Relaxed surfaces of HfPt5Zn2 (I4/mmm)

Miller indices refer to the conventional cell with roughly a = 4.0 Å, c = 14.9 Å. A slab's termination, or an adsorbate's site, needn't be the most stable one. Unless it was free, the lattice is the bulk crystal's, which may come from another functional.

A (001) slab (2 Hf, 10 Pt and 4 Zn atoms), relaxed in RPBE:
16
Lattice="5.7704 0 0 0 5.7704 0 0 0 22.7383" pbc="T T F"
Zn 0 0 7.764
Zn 2.885 0 7.921
Pt 1.412 1.509 9.388
Pt 4.359 1.509 9.388
Pt 1.412 4.261 9.388
Pt 4.359 4.261 9.388
Hf 0 0 11.316
Pt 2.885 0 11.328
Pt 0 2.885 11.41
Hf 2.885 2.885 11.423
Pt 1.474 1.376 13.35
Pt 4.297 1.376 13.35
Pt 1.474 4.394 13.35
Pt 4.297 4.394 13.35
Zn 0 2.885 14.818
Zn 2.885 2.885 14.974

A (001) slab with CO added as an adsorbate (1 C, 2 Hf, 1 O, 10 Pt and 4 Zn atoms), relaxed in RPBE with the first 10 atoms held:
18
Lattice="5.7704 0 0 0 5.7704 0 0 0 22.7383" pbc="T T F"
Zn 0 0 6.514
Zn 2.885 0 6.671
Pt 1.412 1.509 8.138
Pt 4.359 1.509 8.138
Pt 1.412 4.261 8.138
Pt 4.359 4.261 8.138
Hf 0 0 10.066
Pt 2.885 0 10.078
Pt 0 2.885 10.16
Hf 2.885 2.885 10.173
Pt 1.521 1.372 12.072
Pt 1.52 4.399 12.072
Pt 4.431 1.389 12.281
Pt 4.431 4.382 12.28
Zn 0.195 2.886 13.678
Zn 2.842 2.886 13.725
C 4.283 0 13.768
O 4.189 5.769 14.951

A (001) slab with CO added as an adsorbate (1 C, 2 Hf, 1 O, 10 Pt and 4 Zn atoms), relaxed in RPBE with the first 10 atoms held:
18
Lattice="5.7704 0 0 0 5.7704 0 0 0 22.7383" pbc="T T F"
Zn 0 0 6.514
Zn 2.885 0 6.671
Pt 1.412 1.509 8.138
Pt 4.359 1.509 8.138
Pt 1.412 4.261 8.138
Pt 4.359 4.261 8.138
Hf 0 0 10.066
Pt 2.885 0 10.078
Pt 0 2.885 10.16
Hf 2.885 2.885 10.173
Pt 1.464 1.372 12.168
Pt 4.306 1.372 12.168
Pt 1.464 4.398 12.168
Pt 4.306 4.398 12.168
C 2.885 0.002 13.303
Zn 0 2.886 13.665
Zn 2.885 2.887 13.766
O 2.885 0.002 14.526
